Relaxed structures: P63/mmc RhTe(10-10) on Fm-3m VH2(110)

1 cell of RhTe(10-10) on 2 of VH2(110), with [1-210] along [001]; the film is strained by +4.4% and +3.9% in the plane and −4.7% along its normal. The learned potential PET-MAD placed the film on the substrate, for up to three pairs of terminations. DFT then relaxed up to 6 Å on each side of the interface, with the rest of the substrate held and the rest of the film rigid, and the same atoms of each slab alone.

The interface (28 H, 8 Rh, 8 Te and 14 V atoms), relaxed in r2SCAN+rVV10:
58
Lattice="0 4.1818 0 -5.9139 0 0 0 0 35.84" pbc="T T F"
H -4.427 1.002 6.766
H -1.47 1.002 6.766
H -4.424 3.163 6.763
H -1.467 3.163 6.763
V -5.903 4.173 7.188
V -2.946 4.173 7.188
V -4.437 2.089 8.255
V -1.48 2.089 8.255
H -2.958 1.143 8.402
H -0.001 1.143 8.402
H -2.958 3.031 8.408
H -0.001 3.031 8.408
V -2.958 0 9.797
V -0.001 0 9.797
H -4.436 1.062 9.785
H -1.479 1.062 9.785
H -4.436 3.116 9.785
H -1.479 3.116 9.785
H -2.957 1.045 11.249
H 0 1.045 11.249
V -4.435 2.091 11.249
V -1.479 2.091 11.249
H -2.957 3.136 11.249
H 0 3.136 11.249
V -2.956 0 12.728
V 0 0 12.739
H -4.435 1.032 12.715
H -1.478 1.032 12.715
H -4.435 3.15 12.715
H -1.478 3.15 12.715
H -2.957 1.034 14.209
H 0 1.048 14.197
V -4.419 2.091 14.172
V -1.494 2.091 14.172
H -2.957 3.147 14.209
H 0 3.133 14.197
H -4.412 1.056 15.623
H -1.502 1.056 15.624
H -4.412 3.125 15.623
H -1.502 3.126 15.624
V -2.957 0 15.749
V 0 0 15.702
Te -5.913 2.091 17.542
Rh -4.281 0.001 17.965
Rh -1.626 0.001 17.973
Te -2.959 2.092 19.249
Te -0.007 0 20.517
Rh -4.437 2.09 21.566
Rh -1.49 2.091 21.569
Te -2.964 0 22.599
Te -0.005 2.089 23.807
Rh -4.443 4.176 24.89
Rh -1.488 4.18 24.89
Te -2.962 2.087 25.837
Te -0.002 4.176 27.196
Rh -4.366 2.076 28.009
Rh -1.558 2.09 28.005
Te -2.96 4.176 29.156

The slab of Fm-3m VH2(110) alone (28 H and 14 V atoms), relaxed in r2SCAN+rVV10:
42
Lattice="0 4.1818 0 -5.9139 0 0 0 0 22.4" pbc="T T F"
H -4.427 1.002 6.698
H -1.47 1.002 6.698
H -4.424 3.163 6.695
H -1.467 3.163 6.695
V -5.903 4.173 7.12
V -2.946 4.173 7.12
V -4.437 2.089 8.187
V -1.48 2.089 8.187
H -2.958 1.143 8.334
H -0.001 1.143 8.334
H -2.958 3.031 8.34
H -0.001 3.031 8.34
V -2.958 0 9.729
V -0.001 0 9.729
H -4.436 1.062 9.717
H -1.479 1.062 9.717
H -4.436 3.116 9.717
H -1.479 3.116 9.717
H -2.957 1.045 11.181
H 0 1.045 11.181
V -4.435 2.091 11.181
V -1.479 2.091 11.181
H -2.957 3.136 11.181
H 0 3.136 11.181
V -2.958 0 12.699
V -0.001 0 12.698
H -4.434 1.073 12.682
H -1.477 1.074 12.682
H -4.434 3.108 12.682
H -1.477 3.108 12.682
H -2.957 1.133 14.067
H 0 1.133 14.068
H -2.957 3.046 14.066
H 0 3.046 14.066
V -4.435 2.09 14.229
V -1.478 2.09 14.229
V -2.956 4.18 15.319
V -0.001 4.18 15.319
H -4.436 1.017 15.737
H -1.479 1.017 15.739
H -4.436 3.161 15.739
H -1.479 3.161 15.741

The strained slab of P63/mmc RhTe(10-10) alone (8 Rh and 8 Te atoms), relaxed in r2SCAN+rVV10:
16
Lattice="0 4.1818 0 -5.9139 0 0 0 0 25.6" pbc="T T F"
Te -0.006 2.091 6.86
Rh -4.488 0.002 7.997
Rh -1.439 4.178 7.997
Te -2.963 2.091 8.823
Te -0.007 0.002 10.151
Rh -4.449 2.095 11.142
Rh -1.48 2.094 11.145
Te -2.964 0.004 12.197
Te -0.005 2.094 13.406
Rh -1.488 0.003 14.488
Rh -4.442 4.181 14.488
Te -2.962 2.091 15.435
Te -0.002 4.18 16.794
Rh -4.365 2.08 17.607
Rh -1.557 2.095 17.603
Te -2.96 4.18 18.754
